Relaxed structures: R3m Ga3PO7(11-20) on F-43m CdTe(110)

3 cells of Ga3PO7(11-20) on 3 of CdTe(110), with [0001] along [001]; the film is strained by +1.3% and −3.1% in the plane and +1.2% along its normal. The learned potential PET-MAD placed the film on the substrate, for up to three pairs of terminations. DFT then relaxed up to 6 Å on each side of the interface, with the rest of the substrate held and the rest of the film rigid, and the same atoms of each slab alone.

The strained slab of R3m Ga3PO7(11-20) alone (45 Ga, 105 O and 15 P atoms), relaxed in r2SCAN+rVV10:
165
Lattice="0 6.5269 0 -13.8457 0 0 0 0 33.6" pbc="T T F"
O -9.491 0.107 7.254
O -0.261 2.282 7.255
O -4.873 4.459 7.252
O -3.7 1.822 7.628
O -8.316 3.997 7.63
O -12.932 6.172 7.63
Ga -12.64 1.446 7.661
Ga -3.406 3.623 7.659
Ga -8.024 5.798 7.661
O -11.23 2.003 8.691
O -1.998 4.18 8.69
O -6.614 6.353 8.69
Ga -9.982 0.666 8.934
O -8.19 1.814 8.894
Ga -0.752 2.842 8.934
O -12.804 3.99 8.895
Ga -5.366 5.017 8.932
O -3.574 6.167 8.894
P -3.469 1.163 9.015
P -8.083 3.337 9.016
P -12.699 5.513 9.016
O -2.083 1.572 9.477
O -6.695 3.745 9.475
O -11.312 5.921 9.477
O -4.574 1.528 10.01
O -9.186 3.702 10.013
O -13.803 5.878 10.013
Ga -7.263 0.666 10.322
O -13.588 2.09 10.328
Ga -11.88 2.842 10.323
O -4.357 4.266 10.327
Ga -2.649 5.018 10.322
O -8.972 6.441 10.327
Ga -0.437 0.651 11.282
Ga -5.052 2.827 11.281
Ga -9.667 5.002 11.281
O -6.769 2.066 11.397
O -11.384 4.241 11.397
O -2.153 6.417 11.397
O -11.188 1.548 11.499
O -1.957 3.725 11.499
O -6.573 5.9 11.499
Ga -3.065 0.652 12.808
P -10.517 1.188 12.812
O -9.042 1.544 12.809
O -1.286 1.793 12.809
O -4.165 2.148 12.811
Ga -7.68 2.828 12.808
P -1.286 3.363 12.812
O -13.657 3.719 12.809
O -5.901 3.969 12.809
O -8.78 4.323 12.811
Ga -12.295 5.003 12.808
P -5.902 5.539 12.812
O -4.427 5.895 12.809
O -10.517 6.145 12.809
O -13.395 6.499 12.811
O -11.265 1.562 14.073
O -2.035 3.737 14.073
O -6.65 5.913 14.073
Ga -0.397 0.656 14.347
O -6.779 2.163 14.33
Ga -5.012 2.832 14.347
O -11.394 4.339 14.33
Ga -9.628 5.008 14.347
O -2.164 6.514 14.33
Ga -7.319 0.657 15.266
O -13.702 2.164 15.279
Ga -11.935 2.833 15.266
O -4.471 4.34 15.279
Ga -2.704 5.008 15.266
O -9.086 6.516 15.279
O -4.351 1.567 15.552
O -8.966 3.743 15.552
O -13.582 5.918 15.552
Ga -9.987 0.652 16.801
P -3.594 1.188 16.806
O -2.119 1.544 16.802
O -8.209 1.793 16.802
O -11.088 2.148 16.804
Ga -0.757 2.828 16.801
P -8.209 3.363 16.806
O -6.734 3.719 16.802
O -12.824 3.969 16.802
O -1.857 4.323 16.804
Ga -5.372 5.003 16.801
P -12.825 5.539 16.806
O -11.349 5.895 16.802
O -3.594 6.145 16.802
O -6.473 6.499 16.804
O -4.342 1.562 18.067
O -8.958 3.737 18.067
O -13.573 5.913 18.067
Ga -7.32 0.656 18.34
O -13.702 2.163 18.323
Ga -11.935 2.832 18.34
O -4.471 4.339 18.323
Ga -2.705 5.008 18.34
O -9.087 6.514 18.323
Ga -0.396 0.657 19.259
O -6.779 2.164 19.272
Ga -5.012 2.833 19.259
O -11.394 4.34 19.272
Ga -9.627 5.008 19.259
O -2.164 6.516 19.272
O -11.274 1.567 19.545
O -2.043 3.743 19.545
O -6.659 5.918 19.545
Ga -3.065 0.652 20.794
P -10.517 1.188 20.799
O -9.042 1.544 20.795
O -1.286 1.793 20.795
O -4.165 2.148 20.797
Ga -7.68 2.828 20.794
P -1.286 3.363 20.799
O -13.657 3.719 20.795
O -5.901 3.969 20.795
O -8.78 4.323 20.797
Ga -12.295 5.003 20.794
P -5.902 5.539 20.799
O -4.427 5.895 20.795
O -10.517 6.145 20.795
O -13.395 6.499 20.797
O -11.185 1.54 22.115
O -1.955 3.716 22.115
O -6.57 5.891 22.115
O -6.766 2.057 22.196
O -11.381 4.232 22.196
O -2.151 6.408 22.196
Ga -0.438 0.645 22.332
Ga -5.054 2.821 22.332
Ga -9.669 4.997 22.332
Ga -7.264 0.662 23.286
O -13.589 2.088 23.283
Ga -11.879 2.838 23.286
O -4.358 4.263 23.283
Ga -2.649 5.013 23.286
O -8.974 6.439 23.283
O -4.568 1.516 23.587
O -9.183 3.691 23.587
O -13.799 5.867 23.587
O -2.078 1.558 24.124
O -6.693 3.734 24.124
O -11.309 5.909 24.124
P -3.467 1.156 24.589
P -8.082 3.331 24.589
P -12.697 5.507 24.589
Ga -9.985 0.655 24.681
O -8.188 1.809 24.709
Ga -0.755 2.831 24.681
O -12.803 3.985 24.709
Ga -5.37 5.007 24.681
O -3.573 6.16 24.709
O -11.23 1.995 24.922
O -2 4.171 24.922
O -6.615 6.346 24.922
Ga -12.633 1.45 25.957
O -3.7 1.821 25.973
Ga -3.403 3.626 25.957
O -8.316 3.997 25.973
Ga -8.018 5.801 25.957
O -12.931 6.173 25.973
O -9.483 0.109 26.361
O -0.253 2.285 26.361
O -4.868 4.46 26.361

The interface (30 Cd, 45 Ga, 105 O, 15 P and 30 Te atoms), relaxed in r2SCAN+rVV10:
225
Lattice="0 6.5269 0 -13.8457 0 0 0 0 56" pbc="T T F"
Te -9.233 5.041 7.087
Te -4.618 5.041 7.087
Te -0.002 5.041 7.087
Cd -11.542 3.733 7.893
Cd -6.927 3.733 7.893
Cd -2.311 3.733 7.893
Cd -9.231 6.459 9.507
Cd -4.616 6.459 9.507
Cd -0.001 6.459 9.507
Te -11.541 1.579 9.635
Te -6.926 1.579 9.635
Te -2.31 1.579 9.635
Cd -11.538 3.264 11.897
Cd -6.923 3.264 11.897
Cd -2.308 3.264 11.897
Te -9.23 4.895 11.897
Te -4.615 4.895 11.897
Te 0 4.895 11.897
Cd -9.23 0 14.205
Cd -4.615 0 14.205
Cd 0 0 14.205
Te -11.538 1.632 14.205
Te -6.923 1.632 14.205
Te -2.308 1.632 14.205
Cd -11.538 3.264 16.512
Cd -6.923 3.264 16.512
Cd -2.308 3.264 16.512
Te -9.23 4.895 16.512
Te -4.615 4.895 16.512
Te 0 4.895 16.512
Cd -9.23 0 18.82
Cd -4.615 0 18.82
Cd 0 0 18.82
Te -11.538 1.632 18.82
Te -6.923 1.632 18.82
Te -2.308 1.632 18.82
Cd -11.538 3.264 21.128
Cd -6.923 3.264 21.128
Cd -2.308 3.264 21.128
Te -9.23 4.895 21.128
Te -4.615 4.895 21.128
Te 0 4.895 21.128
Cd -9.23 0 23.435
Cd -4.615 0 23.435
Cd 0 0 23.435
Te -11.538 1.632 23.435
Te -6.923 1.632 23.435
Te -2.308 1.632 23.435
Cd -2.551 3.79 25.134
Cd -6.695 3.543 25.52
Te -0.034 4.824 25.681
Cd -11.39 3.311 25.761
Te -9.118 4.921 25.895
Te -4.624 5.354 25.997
Te -11.611 0.929 27.35
Te -2.475 2.174 27.622
Te -7.044 1.527 27.675
Cd -0.364 0.192 27.814
Cd -8.166 3.689 29.069
Cd -3.618 0.393 29.296
O -5.827 0.945 29.348
O -1.485 5.563 29.361
Ga -1.752 3.751 29.474
Ga -6.6 5.651 29.457
Ga -10.896 1.668 29.599
O -10.207 3.341 29.618
O -0.164 3.091 30.124
O -4.76 5.067 30.055
O -9.49 0.6 30.164
O -13.75 0.665 30.888
O -4.502 2.697 31.016
O -7.295 0.077 31.226
Ga -6.141 1.651 31.228
P -13.505 2.139 31.208
O -11.946 2.246 31.174
O -7.271 3.032 31.213
P -4.241 4.194 31.225
O -2.676 4.26 31.157
Ga -1.386 6.043 31.215
O -2.69 0.77 31.267
Ga -10.71 3.968 31.283
O -8.998 4.942 31.312
O -11.795 5.373 31.267
P -8.847 6.464 31.363
O -4.807 4.647 32.546
O -0.25 2.459 32.566
O -9.352 0.411 32.691
O -5.217 0.871 32.694
Ga -8.077 3.694 32.722
O -0.571 5.255 32.688
Ga -3.454 1.501 32.756
O -9.866 3.095 32.751
Ga -12.62 5.873 32.757
O -12.112 0.866 33.683
Ga -10.363 1.592 33.703
O -2.87 3.016 33.673
Ga -1.108 3.724 33.665
O -7.462 5.168 33.708
Ga -5.734 5.88 33.667
O -2.752 0.263 33.957
O -7.353 2.451 33.95
O -12.012 4.608 33.974
O -0.532 0.244 35.212
O -6.622 0.494 35.212
O -9.501 0.849 35.213
Ga -13.015 1.528 35.211
P -6.622 2.064 35.215
O -5.147 2.42 35.212
O -11.237 2.67 35.212
O -0.27 3.024 35.213
Ga -3.785 3.704 35.211
P -11.237 4.24 35.215
O -9.762 4.596 35.212
O -2.007 4.845 35.212
O -4.885 5.2 35.213
Ga -8.4 5.88 35.211
P -2.007 6.415 35.215
O -2.755 0.262 36.476
O -7.37 2.438 36.476
O -11.986 4.614 36.476
O -12.115 0.864 36.733
O -2.884 3.039 36.733
O -7.499 5.215 36.733
Ga -10.348 1.533 36.75
Ga -1.118 3.708 36.75
Ga -5.733 5.884 36.75
O -5.192 0.865 37.682
Ga -3.425 1.533 37.669
O -9.807 3.041 37.682
Ga -8.04 3.709 37.669
O -0.576 5.216 37.682
Ga -12.655 5.885 37.669
O -9.687 0.268 37.955
O -0.456 2.444 37.955
O -5.072 4.619 37.955
O -7.455 0.244 39.205
O -13.545 0.494 39.205
O -2.578 0.849 39.206
Ga -6.093 1.528 39.204
P -13.545 2.064 39.208
O -12.07 2.42 39.205
O -4.314 2.67 39.205
O -7.193 3.024 39.206
Ga -10.708 3.704 39.204
P -4.314 4.24 39.208
O -2.839 4.596 39.205
O -8.929 4.845 39.205
O -11.808 5.2 39.206
Ga -1.477 5.88 39.204
P -8.93 6.415 39.208
O -9.678 0.262 40.469
O -0.448 2.438 40.469
O -5.063 4.614 40.469
O -5.192 0.864 40.726
Ga -3.425 1.533 40.743
O -9.807 3.039 40.726
Ga -8.04 3.708 40.743
O -0.577 5.215 40.726
Ga -12.656 5.884 40.743
O -12.114 0.865 41.675
Ga -10.347 1.533 41.662
O -2.884 3.041 41.675
Ga -1.117 3.709 41.662
O -7.499 5.216 41.675
Ga -5.732 5.885 41.662
O -2.764 0.268 41.948
O -7.379 2.444 41.948
O -11.994 4.619 41.948
O -0.532 0.244 43.198
O -6.622 0.494 43.198
O -9.501 0.849 43.2
Ga -13.015 1.528 43.197
P -6.622 2.064 43.202
O -5.147 2.42 43.198
O -11.237 2.67 43.198
O -0.27 3.024 43.2
Ga -3.785 3.704 43.197
P -11.237 4.24 43.202
O -9.762 4.596 43.198
O -2.007 4.845 43.198
O -4.885 5.2 43.2
Ga -8.4 5.88 43.197
P -2.007 6.415 43.202
O -2.768 0.274 44.441
O -7.384 2.449 44.441
O -11.999 4.625 44.441
O -12.097 0.859 44.726
Ga -10.353 1.577 44.73
O -2.867 3.034 44.726
Ga -1.122 3.752 44.73
O -7.482 5.21 44.726
Ga -5.737 5.928 44.73
O -5.269 0.927 45.668
Ga -3.457 1.503 45.677
O -9.884 3.103 45.668
Ga -8.072 3.679 45.677
O -0.654 5.278 45.668
Ga -12.688 5.854 45.677
O -9.346 0.58 46.041
O -0.115 2.756 46.041
O -4.731 4.932 46.041
O -13.608 0.523 47.106
O -2.598 0.941 47.15
O -4.378 2.698 47.106
O -7.214 3.117 47.15
O -8.993 4.874 47.106
O -11.829 5.293 47.15
Ga -6.054 1.809 47.191
P -13.382 2.003 47.197
Ga -10.669 3.984 47.191
P -4.152 4.178 47.197
Ga -1.439 6.16 47.191
P -8.767 6.354 47.197
O -11.836 2.126 47.277
O -2.606 4.301 47.277
O -7.221 6.477 47.277
Ga -10.471 1.699 48.525
Ga -1.241 3.874 48.525
Ga -5.856 6.05 48.525
O -9.373 0.312 48.556
O -0.143 2.487 48.556
O -4.758 4.663 48.556
O -5.629 1.176 48.917
O -10.245 3.351 48.917
O -1.014 5.527 48.917

The strained slab of R3m Ga3PO7(11-20) alone (45 Ga, 105 O and 15 P atoms), relaxed in r2SCAN+rVV10:
165
Lattice="0 6.5269 0 -13.8457 0 0 0 0 33.6" pbc="T T F"
O -5.593 1.191 7.067
O -10.475 3.352 7.125
O -0.934 5.367 7.226
O -9.504 0.224 7.425
Ga -5.947 6.08 7.397
Ga -10.497 1.675 7.487
O -5.088 4.565 7.532
O -13.591 2.624 7.671
Ga -13.458 4.442 7.821
O -7.31 6.466 8.649
Ga -5.964 1.828 8.793
Ga -1.607 6.073 8.791
P -8.826 6.316 8.784
O -13.493 0.433 8.936
O -4.275 2.725 8.866
O -7.38 2.87 8.854
P -4.384 4.243 8.91
O -9.054 4.829 8.893
O -12.048 4.925 8.894
O -2.218 1.175 9
P -13.221 1.912 8.987
O -11.628 1.943 9.006
Ga -10.615 3.812 8.976
O -3.06 4.907 9.023
O -9.431 0.527 9.935
O -5.32 4.574 10.065
O -5.161 0.809 10.237
O -13.74 2.596 10.217
Ga -3.382 1.512 10.306
O -0.654 5.132 10.273
Ga -7.967 3.668 10.354
O -9.793 3.092 10.473
Ga -12.782 5.837 10.453
Ga -10.322 1.532 11.315
O -2.873 3.027 11.3
Ga -1.12 3.655 11.287
O -7.536 5.241 11.284
Ga -5.742 5.91 11.304
O -12.044 0.748 11.378
O -2.757 0.268 11.606
O -7.347 2.424 11.592
O -11.955 4.593 11.568
O -0.517 0.218 12.837
O -6.607 0.468 12.837
O -9.486 0.823 12.838
Ga -13.001 1.502 12.836
P -6.607 2.038 12.84
O -5.132 2.394 12.837
O -11.222 2.644 12.837
O -0.255 2.998 12.838
Ga -3.77 3.678 12.836
P -11.222 4.214 12.84
O -9.747 4.57 12.837
O -1.992 4.82 12.837
O -4.87 5.174 12.838
Ga -8.385 5.854 12.836
P -1.992 6.389 12.84
O -2.74 0.236 14.101
O -7.356 2.412 14.101
O -11.971 4.588 14.101
O -12.1 0.838 14.358
Ga -10.333 1.507 14.375
O -2.869 3.014 14.358
Ga -1.103 3.682 14.375
O -7.484 5.189 14.358
Ga -5.718 5.858 14.375
O -5.177 0.839 15.307
Ga -3.41 1.508 15.294
O -9.792 3.015 15.307
Ga -8.025 3.683 15.294
O -0.561 5.191 15.307
Ga -12.64 5.859 15.294
O -9.672 0.242 15.579
O -0.441 2.418 15.579
O -5.057 4.593 15.579
O -7.44 0.218 16.83
O -13.53 0.468 16.83
O -2.563 0.823 16.831
Ga -6.078 1.502 16.829
P -13.53 2.038 16.833
O -12.055 2.394 16.83
O -4.299 2.644 16.83
O -7.178 2.998 16.831
Ga -10.693 3.678 16.829
P -4.3 4.214 16.833
O -2.825 4.57 16.83
O -8.915 4.82 16.83
O -11.793 5.174 16.831
Ga -1.462 5.854 16.829
P -8.915 6.389 16.833
O -9.663 0.236 18.094
O -0.433 2.412 18.094
O -5.048 4.588 18.094
O -5.177 0.838 18.351
Ga -3.41 1.507 18.368
O -9.792 3.014 18.351
Ga -8.025 3.682 18.368
O -0.562 5.189 18.351
Ga -12.641 5.858 18.368
O -12.1 0.839 19.3
Ga -10.332 1.508 19.287
O -2.869 3.015 19.3
Ga -1.102 3.683 19.287
O -7.484 5.191 19.3
Ga -5.717 5.859 19.287
O -2.749 0.242 19.573
O -7.364 2.418 19.573
O -11.979 4.593 19.573
O -0.517 0.218 20.823
O -6.607 0.468 20.823
O -9.486 0.823 20.825
Ga -13.001 1.502 20.822
P -6.607 2.038 20.826
O -5.132 2.394 20.823
O -11.222 2.644 20.823
O -0.255 2.998 20.825
Ga -3.77 3.678 20.822
P -11.222 4.214 20.826
O -9.747 4.57 20.823
O -1.992 4.82 20.823
O -4.87 5.174 20.825
Ga -8.385 5.854 20.822
P -1.992 6.389 20.826
O -2.753 0.248 22.066
O -7.369 2.423 22.066
O -11.984 4.599 22.066
O -12.082 0.833 22.351
Ga -10.338 1.551 22.355
O -2.852 3.008 22.351
Ga -1.107 3.726 22.355
O -7.467 5.184 22.351
Ga -5.723 5.902 22.355
O -5.254 0.901 23.293
Ga -3.442 1.477 23.302
O -9.869 3.077 23.293
Ga -8.058 3.653 23.302
O -0.639 5.253 23.293
Ga -12.673 5.828 23.302
O -9.331 0.555 23.666
O -0.1 2.73 23.666
O -4.716 4.906 23.666
O -13.593 0.497 24.731
O -4.363 2.672 24.731
O -8.978 4.848 24.731
O -2.583 0.916 24.775
Ga -6.039 1.783 24.816
P -13.367 1.977 24.822
O -7.199 3.091 24.775
Ga -10.654 3.959 24.816
P -4.137 4.152 24.822
O -11.814 5.267 24.775
Ga -1.424 6.134 24.816
P -8.752 6.328 24.822
O -11.822 2.1 24.902
O -2.591 4.275 24.902
O -7.206 6.451 24.902
Ga -10.456 1.673 26.15
Ga -1.226 3.849 26.15
Ga -5.841 6.024 26.15
O -9.358 0.286 26.181
O -0.128 2.462 26.181
O -4.743 4.637 26.181
O -5.614 1.15 26.542
O -10.23 3.325 26.542
O -0.999 5.501 26.542
